Relaxed point defects in Sn2TeI2 (P21/m)

Each is one defect in a periodic cell, named by the atoms that it adds and removes. Nearby atoms may have rearranged, and its site needn't be the most stable one. Unless it was free, the lattice is the bulk crystal's, which may come from another functional.

One interstitial H atom (HI20Sn20Te10, charge +1), loosely relaxed in r2SCAN+rVV10:
51
Lattice="-7.736 8.9468 -0.0968 8.2182 0 -10.8626 -7.2538 -4.4734 -11.0562" pbc="T T T"
I -3.601 1.118 -19.951
Sn -6.314 1.15 -18.342
Sn 1.422 -3.351 -18.227
I -1.258 -3.379 -16.546
I -1.26 1.106 -16.532
I -5.033 -1.088 -16.413
I -5.045 3.367 -16.429
I 2.676 -1.112 -16.332
Sn -7.712 3.32 -14.773
Sn -0.019 -1.126 -14.664
Sn 0.024 3.364 -14.65
I -10.432 3.361 -13.093
I -2.71 -1.129 -13.008
I -2.699 3.338 -13.007
I 4.937 -1.134 -12.94
Te -6.543 5.59 -12.855
Te -6.539 -3.356 -12.844
Te -6.531 1.122 -12.843
Te 1.173 1.115 -12.751
Te 1.197 5.594 -12.744
Sn 2.534 -1.126 -11.158
Sn -9.041 1.112 -11.188
Sn -9.055 5.557 -11.21
Sn -1.339 1.147 -11.114
Sn 6.457 1.156 -10.953
Sn -13.213 3.352 -11.009
Sn -1.272 5.562 -11.039
Sn -5.468 -1.107 -10.92
Sn -5.476 3.361 -10.914
Sn 2.282 3.355 -10.806
Te -7.986 -1.119 -9.252
Te -0.191 -1.116 -9.151
Te -7.98 3.35 -9.247
Te -0.251 7.83 -9.15
Te -0.249 3.356 -9.149
I -11.816 5.594 -9.088
I -4.092 1.118 -8.989
I -4.1 5.644 -9.012
I 3.638 1.109 -8.924
H -1.675 -1.196 -8.352
Sn -6.813 1.104 -7.374
Sn -6.758 5.501 -7.342
Sn 0.987 1.208 -7.213
I -9.458 5.563 -5.667
I -1.712 1.111 -5.571
I -1.742 5.597 -5.565
I -5.514 3.342 -5.456
I -5.54 7.852 -5.405
Sn -8.109 7.828 -3.789
Sn -0.471 3.359 -3.649
I -3.185 3.355 -2.039

One interstitial H atom (HI20Sn20Te10, charge -1), loosely relaxed in r2SCAN+rVV10:
51
Lattice="-7.736 8.9468 -0.0968 8.2182 0 -10.8626 -7.2538 -4.4734 -11.0562" pbc="T T T"
I -3.616 1.196 -20.006
Sn 1.392 -3.34 -18.292
Sn -6.286 1.072 -18.334
I -1.204 -3.363 -16.535
I -1.183 1.143 -16.523
I -5.085 -1.2 -16.368
I -5.066 3.405 -16.448
I 2.668 -1.133 -16.326
Sn -7.693 3.312 -14.712
Sn 0.032 -1.102 -14.615
Sn 0.124 3.447 -14.54
Te -6.519 -3.273 -13.244
I -10.442 3.373 -13.135
I -2.7 -1.121 -12.98
I -2.669 3.319 -13.036
Te -6.571 1.006 -12.851
Te -6.513 5.582 -12.857
I 5.09 -1.091 -12.828
Te 1.242 1.108 -12.738
Te 1.223 5.702 -12.691
Sn -9.097 1.141 -11.214
Sn -9.025 5.577 -11.204
Sn -1.275 1.104 -11.101
Sn -1.284 5.575 -11.074
Sn -5.486 3.279 -10.987
Sn 6.808 1.132 -10.915
Sn -5.647 -1.336 -10.848
Sn 2.293 -1.117 -10.838
Sn 2.275 3.418 -10.807
Sn -13.405 3.83 -10.809
H -6.592 -3.443 -10.334
Te -7.962 3.334 -9.292
Te -0.22 -1.133 -9.186
Te -0.241 3.332 -9.151
Te -8.102 -0.954 -9.146
I -4.099 1.036 -9.114
I -4.112 5.522 -9.026
Te -0.37 7.654 -8.979
I 3.684 1.147 -8.942
I -11.61 5.603 -8.894
Sn -6.771 1.173 -7.371
Sn -6.8 5.574 -7.401
Sn 0.959 1.1 -7.316
I -1.781 1.054 -5.7
I -1.752 5.708 -5.681
I -9.437 5.486 -5.639
I -5.53 7.778 -5.502
I -5.463 3.432 -5.428
Sn -0.592 3.341 -3.784
Sn -8.219 7.825 -3.799
I -3.196 3.261 -1.94

One interstitial H atom (HI20Sn20Te10, charge -3), loosely relaxed in r2SCAN+rVV10:
51
Lattice="-7.736 8.9468 -0.0968 8.2182 0 -10.8626 -7.2538 -4.4734 -11.0562" pbc="T T T"
I -3.712 1.153 -19.92
Sn -6.522 1.104 -18.45
Sn 1.599 -3.352 -18.207
I -1.25 -3.382 -16.839
I -5.184 -1.076 -16.663
I -1.174 1.219 -16.646
I 2.778 -1.26 -16.37
I -5.196 3.338 -16.368
Sn -0.005 3.297 -14.638
Sn -8.04 3.869 -14.54
Sn -0.3 -1.421 -14.148
H -1.174 -3.289 -13.67
I -3.276 -0.474 -13.655
I -10.651 3.081 -13.058
I 5.078 -1.04 -12.955
I -2.621 3.418 -13.039
Te -6.528 -3.311 -12.857
Te 1.248 1.108 -12.822
Te -6.668 1.248 -12.756
Te -6.03 5.56 -12.774
Te 1.206 5.62 -12.801
Sn -8.735 6.019 -11.592
Sn -1.263 0.233 -11.449
Sn -1.296 5.592 -11.144
Sn -5.462 -1 -10.995
Sn -9.057 1.202 -10.996
Sn -13.22 3.393 -11.022
Sn 6.479 1.164 -10.947
Sn 2.137 3.343 -10.897
Sn 2.343 -1.081 -10.78
Sn -5.34 3.275 -10.814
Te -0.329 3.32 -9.274
Te -7.902 -1.118 -9.245
Te -7.797 3.374 -9.158
I -11.705 5.587 -9.229
Te -0.285 7.869 -9.216
Te -0.053 -1.335 -8.972
I -3.924 0.989 -8.986
I -3.93 5.655 -8.982
I 3.642 1.268 -8.894
Sn 0.854 1.152 -7.389
Sn -6.72 1.1 -7.321
Sn -6.614 5.494 -7.278
I -9.349 5.636 -5.777
I -1.731 1.184 -5.543
I -1.804 5.61 -5.474
I -5.492 8.003 -5.43
I -5.409 3.179 -5.302
Sn -8.153 7.876 -3.769
Sn -0.494 3.494 -3.642
I -3.123 3.417 -1.981

One interstitial H atom (HI20Sn20Te10, charge -2, atomic moments summing to 0.5 μB), loosely relaxed in r2SCAN+rVV10:
51
Lattice="-7.736 8.9468 -0.0968 8.2182 0 -10.8626 -7.2538 -4.4734 -11.0562" pbc="T T T"
I -3.601 1.137 -19.977
Sn 1.424 -3.347 -18.283
Sn -6.25 1.087 -18.289
I -1.193 -3.307 -16.56
I -1.196 1.162 -16.51
I -5.053 -1.22 -16.372
I -5.024 3.411 -16.421
I 2.669 -1.128 -16.328
Sn -7.71 3.302 -14.691
Sn 0.024 -1.118 -14.608
Sn 0.124 3.422 -14.547
Te -6.419 -3.201 -13.388
I -10.448 3.367 -13.125
I -2.706 -1.113 -12.982
I -2.679 3.315 -13
I 5.06 -1.12 -12.883
Te -6.59 1.034 -12.88
Te -6.537 5.594 -12.855
Te 1.245 1.102 -12.715
Te 1.2 5.655 -12.69
Sn -9.101 1.092 -11.207
Sn -9.058 5.58 -11.182
Sn 6.979 0.928 -11.057
Sn -1.275 1.108 -11.074
Sn -5.514 3.266 -10.997
Sn -13.637 3.687 -10.96
Sn -1.291 5.588 -11.026
Sn -5.655 -1.439 -10.789
Sn 2.302 -1.123 -10.844
Sn 2.314 3.415 -10.806
H -6.578 -3.307 -10.357
Te -7.987 3.343 -9.293
Te -0.206 -1.134 -9.182
Te -8.077 -0.949 -9.086
I -4.112 1.092 -9.118
Te -0.222 3.336 -9.142
I -4.115 5.504 -9.014
I 3.682 1.122 -8.933
I -11.595 5.789 -8.872
Te -0.397 7.62 -8.854
Sn -6.8 1.151 -7.386
Sn -6.808 5.55 -7.387
Sn 0.984 1.109 -7.314
I -1.795 1.024 -5.701
I -1.763 5.766 -5.69
I -9.446 5.447 -5.645
I -5.52 7.779 -5.517
I -5.469 3.52 -5.368
Sn -0.605 3.382 -3.796
Sn -8.191 7.871 -3.797
I -3.204 3.327 -1.988

One interstitial H atom (HI20Sn20Te10, atomic moments summing to 0.5 μB), relaxed in r2SCAN+rVV10:
51
Lattice="-7.736 8.9468 -0.0968 8.2182 0 -10.8626 -7.2538 -4.4734 -11.0562" pbc="T T T"
I -3.6 1.128 -19.949
Sn -6.328 1.139 -18.346
Sn 1.405 -3.351 -18.235
I -1.259 -3.367 -16.537
I -1.26 1.121 -16.526
I -5.026 -1.092 -16.431
I -5.047 3.368 -16.428
I 2.676 -1.118 -16.319
Sn -7.709 3.343 -14.729
Sn -0.004 -1.128 -14.626
Sn 0.056 3.353 -14.632
I -10.453 3.327 -13.119
I -2.716 -1.132 -12.999
I 5.145 -1.106 -13.012
I -2.71 3.36 -13.02
Te -6.492 -3.345 -12.846
Te -6.533 1.117 -12.844
Te -6.558 5.595 -12.832
Te 1.157 1.115 -12.73
Te 1.232 5.59 -12.745
Sn -9.036 1.117 -11.175
Sn -9.071 5.551 -11.197
Sn -1.351 1.153 -11.098
Sn -1.281 5.589 -11.093
Sn 6.454 1.118 -11.009
Sn -13.207 3.365 -11.005
Sn -5.484 -1.113 -10.917
Sn 2.428 -1.114 -10.948
Sn -5.479 3.362 -10.91
Sn 2.266 3.349 -10.818
Te -7.999 -1.123 -9.253
Te -7.987 3.349 -9.248
Te -0.246 3.364 -9.172
Te -0.259 7.829 -9.164
Te -0.321 -1.131 -9.138
I -11.834 5.6 -9.078
I -4.1 1.148 -8.978
I -4.064 5.59 -9.012
I 3.703 1.136 -8.94
H -1.826 -1.213 -8.273
Sn -6.821 1.104 -7.38
Sn 0.998 1.138 -7.261
Sn -6.747 5.579 -7.349
I -9.432 5.59 -5.668
I -1.682 1.102 -5.603
I -1.735 5.578 -5.57
I -5.44 7.848 -5.55
I -5.507 3.348 -5.451
Sn -8.159 7.82 -3.761
Sn -0.454 3.343 -3.664
I -3.177 3.341 -2.052
